Computed properties of Ca2Mg2CdCuS6 (P31m)

This crystal was modelled from CaMgZnS3 (P-6; itself a randomly generated crystal) by replacing Zn by Cu, then rearranging the Mg and Ca atoms into a pattern of space group P-62m, then replacing 50% of the Cu by Cd in an ordered pattern.

We optimised the atoms and lattice with plane-wave PBE in GPAW, keeping the symmetry. For comparison we relaxed it with the machine-learned potential PET-OMat-S.

Computing times, on virtual CPUs of a shared server
Method | k-points | One run
PBE (GPAW) | 6×6×5 | 3.1 min on 4 CPUs
r2SCAN+D4 (VASP) | 6×6×5 | not given
PET-OMat-S | n/a | under 1 s on 1 CPU
One run is the wall time to compute the 12-atom cell from scratch, at fixed geometry with those k-points, plus any analysis of its bands, orbitals and charges, which differs between methods.

A machine-learned potential finds that this structure, once disturbed, distorts and gains at least 56 meV per atom. The density of states is a broadened average over interpolated bands, and can be 20% or more from the value at the Fermi level itself. The orbitals' densities at the program's own Fermi level add up to more than the PBE density of states. Two such values in three are over 10% too low, and some by half. The formation energy's elemental references include the S8 molecule.

data_Ca2Mg2CdCuS6
_symmetry_space_group_name_H-M 'P31m'
_symmetry_Int_Tables_number 157
_cell_length_a 6.506
_cell_length_b 6.506
_cell_length_c 7.228
_cell_angle_alpha 90
_cell_angle_beta 90
_cell_angle_gamma 120
loop_
_atom_site_label
_atom_site_fract_x
_atom_site_fract_y
_atom_site_fract_z
Mg1 0.3333 0.6667 0.2461
Ca1 0.3333 0.6667 0.7465
S1 0 0.6195 0.0157
S2 0 0.6544 0.4829
Cd1 0 0 0.0331
Cu1 0 0 0.486

Property | PBE | PET-OMat-S
Formation energy (eV/atom) | −1.142 | −1.132
Volume per atom (Å³) | 22.08 | 22.05
Density of states within 0.4 eV of E_F (states/eV per atom) | 0.33 | n/a

It has no band gap in PBE, and the states at the Fermi level are mainly S p and Cu d.

At 0 K, PET-OMat-S finds almost no stiffness against one strain.